Relaxed structures: I41md NbAs(101) on P63/mmc Ti2AlC(0001)

3 cells of NbAs(101) on 8 of Ti2AlC(0001), with [13-1] along [5-4-10]; the film is strained by +2.0% and −0.1% in the plane and −0.9% along its normal. The learned potential PET-MAD placed the film on the substrate, for up to three pairs of terminations. DFT then relaxed up to 6 Å on each side of the interface, with the rest of the substrate held and the rest of the film rigid, and the same atoms of each slab alone.

The interface (16 Al, 24 As, 16 C, 24 Nb and 32 Ti atoms), relaxed in r2SCAN+rVV10:
112
Lattice="-1.526 7.9293 0 -7.63 -2.6431 0 0 0 40.32" pbc="T T F"
Al -7.624 -0.883 7.385
Al -4.572 -0.883 7.385
Al -6.098 1.76 7.385
Al -3.046 1.76 7.385
Al -7.624 4.403 7.385
Al -4.572 4.403 7.385
Al -1.52 4.403 7.385
Al -3.046 7.046 7.385
Ti -6.103 -1.762 9.618
Ti -7.629 0.881 9.618
Ti -4.577 0.881 9.618
Ti -1.525 0.881 9.618
Ti -6.103 3.524 9.618
Ti -3.051 3.524 9.618
Ti -4.577 6.167 9.618
Ti -1.525 6.167 9.618
C -6.103 -0.001 10.781
C -3.051 -0.001 10.781
C -7.629 2.642 10.781
C -4.577 2.642 10.781
C -1.525 2.642 10.781
C -9.155 5.285 10.781
C -6.103 5.285 10.781
C -3.051 5.285 10.781
Ti -7.629 -0.882 11.927
Ti -4.577 -0.882 11.927
Ti -6.103 1.762 11.927
Ti -3.051 1.762 11.927
Ti -7.629 4.405 11.927
Ti -4.577 4.405 11.927
Ti -1.525 4.405 11.927
Ti -3.051 7.048 11.927
Al -6.104 -1.762 14.176
Al -7.63 0.881 14.176
Al -4.578 0.881 14.176
Al -1.526 0.881 14.176
Al -6.104 3.524 14.176
Al -3.052 3.524 14.176
Al -4.578 6.167 14.176
Al -1.526 6.167 14.176
Ti -7.636 -0.89 16.434
Ti -4.563 -0.881 16.431
Ti -6.092 1.771 16.445
Ti -4.567 4.386 16.447
Ti -1.52 4.409 16.434
Ti -3.034 7.057 16.45
Ti -3.068 1.757 16.457
Ti -7.624 4.408 16.469
C -1.531 2.626 17.535
C -6.098 0.03 17.556
C -3.057 -0.003 17.583
C -0.009 0.015 17.645
C -4.577 2.629 17.63
C -7.624 2.662 17.601
C -6.08 5.258 17.61
C -3.016 5.278 17.574
Ti -6.072 -1.702 18.669
Ti -7.656 0.911 18.688
Ti -4.534 6.144 18.685
Ti -4.59 0.843 18.803
Ti -1.589 0.881 18.772
Ti -6.068 3.455 18.798
Ti -3.015 3.524 18.753
Ti -1.503 6.187 18.773
As -1.373 2.605 20.713
As -4.556 4.457 20.682
As -6 -1.76 21.076
Nb -3.581 -0.891 21.274
Nb -6.5 0.761 21.265
Nb -2.055 5.069 21.282
Nb -3.72 2.197 21.847
Nb -0.649 0.447 22.068
Nb -6.783 3.988 22.063
As -7.922 1.925 23.119
As -3.388 6.351 23.121
As -4.88 0.222 23.18
As -1.978 1.742 23.902
As -4.997 3.487 23.902
As -8.068 5.247 23.988
Nb -7.128 -0.161 24.514
Nb -2.538 4.253 24.478
Nb -5.593 6.005 24.511
Nb -1.142 -0.349 25.325
Nb -4.174 1.424 25.342
Nb -7.222 3.161 25.325
As -5.373 -0.654 26.411
As -0.795 3.752 26.411
As -3.847 5.514 26.411
As -2.443 0.897 27.242
As -5.495 2.659 27.242
As -8.547 4.421 27.242
Nb -7.608 -1 27.78
Nb -3.03 3.405 27.78
Nb -6.082 5.167 27.78
Nb -4.661 0.577 28.625
Nb -7.713 2.339 28.625
Nb -3.135 6.744 28.625
As -5.869 -1.511 29.654
As -1.29 2.894 29.654
As -4.343 4.656 29.654
As -2.927 0.054 30.59
As -5.979 1.816 30.59
As -1.401 6.221 30.59
Nb -0.433 0.855 31.108
Nb -3.485 2.617 31.108
Nb -6.537 4.379 31.108
Nb -5.216 -0.389 31.777
Nb -8.268 1.373 31.777
Nb -3.69 5.778 31.777
As -1.732 2.155 33.038
As -4.784 3.917 33.038
As -7.835 5.679 33.038

The strained slab of I41md NbAs(101) alone (24 As and 24 Nb atoms), relaxed in r2SCAN+rVV10:
48
Lattice="-1.526 7.9293 0 -7.63 -2.6431 0 0 0 25.6" pbc="T T F"
As -6.071 -1.869 6.591
As -1.493 2.536 6.591
As -4.545 4.298 6.591
Nb -3.663 -1.222 7.292
Nb -6.715 0.539 7.292
Nb -2.137 4.944 7.292
Nb -0.607 0.547 8.036
Nb -3.659 2.309 8.036
Nb -6.711 4.071 8.036
As -4.863 0.223 9.044
As -7.915 1.985 9.044
As -3.337 6.391 9.044
As -1.94 1.762 9.924
As -4.992 3.524 9.924
As -8.044 5.286 9.924
Nb -7.1 -0.128 10.413
Nb -2.522 4.277 10.413
Nb -5.574 6.039 10.413
Nb -1.126 -0.352 11.261
Nb -4.178 1.41 11.261
Nb -7.23 3.172 11.261
As -5.368 -0.651 12.347
As -0.79 3.754 12.347
As -3.842 5.516 12.347
As -2.438 0.899 13.178
As -5.49 2.661 13.178
As -8.542 4.424 13.178
Nb -7.603 -0.997 13.716
Nb -3.025 3.408 13.716
Nb -6.077 5.17 13.716
Nb -4.656 0.579 14.561
Nb -7.708 2.341 14.561
Nb -3.13 6.747 14.561
As -5.863 -1.508 15.591
As -1.285 2.897 15.591
As -4.337 4.659 15.591
As -2.922 0.056 16.527
As -5.974 1.818 16.527
As -1.396 6.223 16.527
Nb -0.428 0.857 17.044
Nb -3.48 2.62 17.044
Nb -6.532 4.382 17.044
Nb -5.211 -0.386 17.713
Nb -8.263 1.376 17.713
Nb -3.685 5.781 17.713
As -1.726 2.158 18.974
As -4.778 3.92 18.974
As -7.83 5.682 18.974

The interface (16 Al, 24 As, 16 C, 24 Nb and 32 Ti atoms), relaxed in r2SCAN+rVV10:
112
Lattice="-1.526 7.9293 0 -7.63 -2.6431 0 0 0 38.4" pbc="T T F"
Al -7.624 -0.883 6.722
Al -4.572 -0.883 6.722
Al -6.098 1.76 6.722
Al -3.046 1.76 6.722
Al -7.624 4.403 6.722
Al -4.572 4.403 6.722
Al -1.52 4.403 6.722
Al -3.046 7.046 6.722
Ti -6.103 -1.762 8.955
Ti -7.629 0.881 8.955
Ti -4.577 0.881 8.955
Ti -1.525 0.881 8.955
Ti -6.103 3.524 8.955
Ti -3.051 3.524 8.955
Ti -4.577 6.167 8.955
Ti -1.525 6.167 8.955
C -6.103 -0.001 10.118
C -3.051 -0.001 10.118
C -7.629 2.642 10.118
C -4.577 2.642 10.118
C -1.525 2.642 10.118
C -9.155 5.285 10.118
C -6.103 5.285 10.118
C -3.051 5.285 10.118
Ti -7.629 -0.882 11.264
Ti -4.577 -0.882 11.264
Ti -6.103 1.762 11.264
Ti -3.051 1.762 11.264
Ti -7.629 4.405 11.264
Ti -4.577 4.405 11.264
Ti -1.525 4.405 11.264
Ti -3.051 7.048 11.264
Al -6.104 -1.762 13.514
Al -7.63 0.881 13.514
Al -4.578 0.881 13.514
Al -1.526 0.881 13.514
Al -6.104 3.524 13.514
Al -3.052 3.524 13.514
Al -4.578 6.167 13.514
Al -1.526 6.167 13.514
Ti -7.619 -0.875 15.765
Ti -4.602 -0.892 15.79
Ti -6.121 1.753 15.793
Ti -3.063 1.753 15.753
Ti -7.63 4.391 15.773
Ti -4.566 4.412 15.789
Ti -1.51 4.4 15.801
Ti -3.044 7.011 15.766
C -6.119 0.016 16.936
C -3.115 -0.024 16.907
C -4.561 2.636 16.88
C -1.504 2.621 16.913
C -9.133 5.263 16.916
C -7.627 2.619 16.971
C -6.107 5.297 16.951
C -3.04 5.284 16.998
Ti -1.569 0.806 17.924
Ti -6.1 3.514 18.032
Ti -6.151 -1.727 18.076
Ti -4.62 0.918 18.117
Ti -2.991 3.502 18.05
Ti -4.56 6.189 18.095
Ti -1.46 6.154 18.136
Ti -7.635 0.835 18.202
As -4.46 3.066 19.954
As -7.353 4.645 19.951
As -1.008 1.506 20.05
As -5.876 0.091 20.427
As -1.483 4.564 20.39
As -4.467 6.298 20.65
Nb -3.434 0.92 21.121
Nb -6.613 2.553 21.197
Nb -2.011 7.07 21.17
Nb -8.123 -0.062 22.14
Nb -3.575 4.239 22.063
Nb -6.678 6.014 22.051
As -1.736 0.445 23.111
As -4.779 2.147 23.082
As -7.876 3.929 23.09
As -4.919 5.498 23.937
As -6.415 -0.665 23.974
As -1.864 3.76 23.982
Nb -3.956 0.081 24.469
Nb -7.008 1.859 24.463
Nb -2.457 6.264 24.465
Nb -1.041 1.63 25.309
Nb -4.093 3.392 25.309
Nb -7.145 5.154 25.309
As -2.234 -0.435 26.39
As -5.286 1.327 26.39
As -8.338 3.089 26.39
As -6.972 -1.594 27.227
As -2.394 2.811 27.227
As -5.446 4.573 27.227
Nb -4.492 -0.825 27.676
Nb -7.544 0.937 27.676
Nb -2.966 5.342 27.676
Nb -1.537 0.774 28.65
Nb -4.589 2.536 28.65
Nb -7.641 4.298 28.65
As -5.816 0.405 29.502
As -1.237 4.81 29.502
As -4.289 6.572 29.502
As -7.436 -2.396 30.704
As -2.858 2.01 30.704
As -5.91 3.771 30.704
Nb -4.876 -1.492 30.986
Nb -7.928 0.27 30.986
Nb -3.35 4.675 30.986
Nb -2.235 -0.424 31.694
Nb -5.287 1.338 31.694
Nb -8.339 3.1 31.694

The strained slab of I41md NbAs(101) alone (24 As and 24 Nb atoms), relaxed in r2SCAN+rVV10:
48
Lattice="-1.526 7.9293 0 -7.63 -2.6431 0 0 0 25.6" pbc="T T F"
As -1.226 1.31 6.867
As -4.278 3.072 6.867
As -7.33 4.834 6.867
As -5.948 0.179 7.707
As -1.37 4.584 7.707
As -4.422 6.346 7.707
Nb -3.474 0.939 8.216
Nb -6.526 2.702 8.216
Nb -1.948 7.107 8.216
Nb -0.549 2.481 9.009
Nb -3.601 4.243 9.009
Nb -6.653 6.005 9.009
As -1.742 0.415 10.14
As -4.794 2.177 10.14
As -7.846 3.939 10.14
As -6.448 -0.688 10.98
As -1.87 3.717 10.98
As -4.922 5.479 10.98
Nb -3.975 0.072 11.52
Nb -7.027 1.834 11.52
Nb -2.449 6.239 11.52
Nb -1.039 1.633 12.36
Nb -4.091 3.395 12.36
Nb -7.143 5.157 12.36
As -2.232 -0.433 13.441
As -5.284 1.329 13.441
As -8.336 3.091 13.441
As -6.97 -1.591 14.278
As -2.392 2.814 14.278
As -5.444 4.576 14.278
Nb -4.49 -0.822 14.727
Nb -7.542 0.94 14.727
Nb -2.964 5.345 14.727
Nb -1.535 0.777 15.701
Nb -4.587 2.539 15.701
Nb -7.639 4.301 15.701
As -5.813 0.407 16.553
As -1.235 4.813 16.553
As -4.287 6.575 16.553
As -7.434 -2.393 17.756
As -2.856 2.012 17.756
As -5.908 3.774 17.756
Nb -4.873 -1.489 18.038
Nb -7.925 0.273 18.038
Nb -3.347 4.678 18.038
Nb -2.233 -0.421 18.745
Nb -5.285 1.341 18.745
Nb -8.337 3.103 18.745

The interface (16 Al, 24 As, 16 C, 24 Nb and 32 Ti atoms), relaxed in r2SCAN+rVV10:
112
Lattice="-1.526 7.9293 0 -7.63 -2.6431 0 0 0 38.4" pbc="T T F"
Ti -7.629 -0.884 6.528
Ti -4.577 -0.884 6.528
Ti -6.103 1.76 6.528
Ti -3.051 1.76 6.528
Ti -7.629 4.403 6.528
Ti -4.577 4.403 6.528
Ti -1.525 4.403 6.528
Ti -3.051 7.046 6.528
C -6.102 -0.003 7.678
C -3.05 -0.003 7.678
C -7.628 2.64 7.678
C -4.576 2.64 7.678
C -1.524 2.64 7.678
C -9.154 5.283 7.678
C -6.102 5.283 7.678
C -3.05 5.283 7.678
Ti -6.101 -1.765 8.826
Ti -7.627 0.878 8.826
Ti -4.575 0.878 8.826
Ti -1.523 0.878 8.826
Ti -6.101 3.522 8.826
Ti -3.049 3.522 8.826
Ti -4.575 6.165 8.826
Ti -1.523 6.165 8.826
Al -7.63 -0.881 11.085
Al -4.578 -0.881 11.085
Al -6.104 1.762 11.085
Al -3.052 1.762 11.085
Al -7.63 4.405 11.085
Al -4.578 4.405 11.085
Al -1.526 4.405 11.085
Al -3.052 7.048 11.085
Ti -6.086 -1.751 13.371
Ti -7.603 0.876 13.374
Ti -4.564 0.873 13.38
Ti -1.512 0.879 13.359
Ti -6.093 3.516 13.366
Ti -3.033 3.51 13.353
Ti -4.568 6.164 13.351
Ti -1.505 6.162 13.352
C -7.62 -2.628 14.494
C -6.073 0.006 14.549
C -3.033 -0.013 14.512
C -7.611 2.63 14.522
C -4.559 2.63 14.514
C -1.513 2.636 14.507
C -6.103 5.29 14.509
C -3.029 5.279 14.479
Ti -7.663 4.404 15.632
Ti -4.556 4.413 15.601
Ti -1.515 4.395 15.646
Ti -3.028 7.025 15.637
Ti -7.61 -0.855 15.667
Ti -4.531 -0.895 15.688
Ti -3.026 1.739 15.651
Ti -6.073 1.778 15.699
Al -6.057 -1.725 17.832
Al -1.255 0.705 17.803
Al -3.184 3.475 17.765
Al -6.142 3.816 17.779
Al -7.715 1.117 18.017
Al -1.635 6.016 18.031
Al -4.343 6.156 17.978
Al -4.844 0.622 18.317
As -2.297 1.644 19.754
As -5.157 3.317 19.895
As -8.324 4.969 19.876
Nb -7.326 -0.431 20.204
Nb -2.687 4.183 20.248
Nb -5.891 5.855 20.207
Nb -3.016 7.313 20.942
Nb -7.489 2.838 21.024
Nb -4.475 1.119 21.072
As -5.662 -0.921 22.118
As -1.042 3.437 22.09
As -4.151 5.271 22.092
As -2.714 0.621 22.932
As -8.849 4.128 22.891
As -5.773 2.393 22.96
Nb -7.886 -1.29 23.473
Nb -3.292 3.156 23.474
Nb -6.373 4.895 23.474
Nb -4.942 0.293 24.314
Nb -8.009 2.049 24.295
Nb -3.426 6.45 24.302
As -6.144 -1.778 25.386
As -1.566 2.627 25.386
As -4.618 4.389 25.386
As -3.214 -0.228 26.217
As -6.266 1.534 26.217
As -1.688 5.939 26.217
Nb -0.749 0.518 26.755
Nb -3.801 2.28 26.755
Nb -6.853 4.042 26.755
Nb -5.432 -0.548 27.599
Nb -0.854 3.857 27.599
Nb -3.906 5.619 27.599
As -2.062 1.77 28.629
As -5.114 3.532 28.629
As -8.166 5.294 28.629
As -3.698 -1.071 29.565
As -6.75 0.691 29.565
As -2.172 5.096 29.565
Nb -1.204 -0.27 30.083
Nb -4.256 1.492 30.083
Nb -7.308 3.254 30.083
Nb -5.987 -1.514 30.752
Nb -1.409 2.891 30.752
Nb -4.461 4.654 30.752
As -2.503 1.03 32.013
As -5.555 2.793 32.013
As -8.607 4.555 32.013
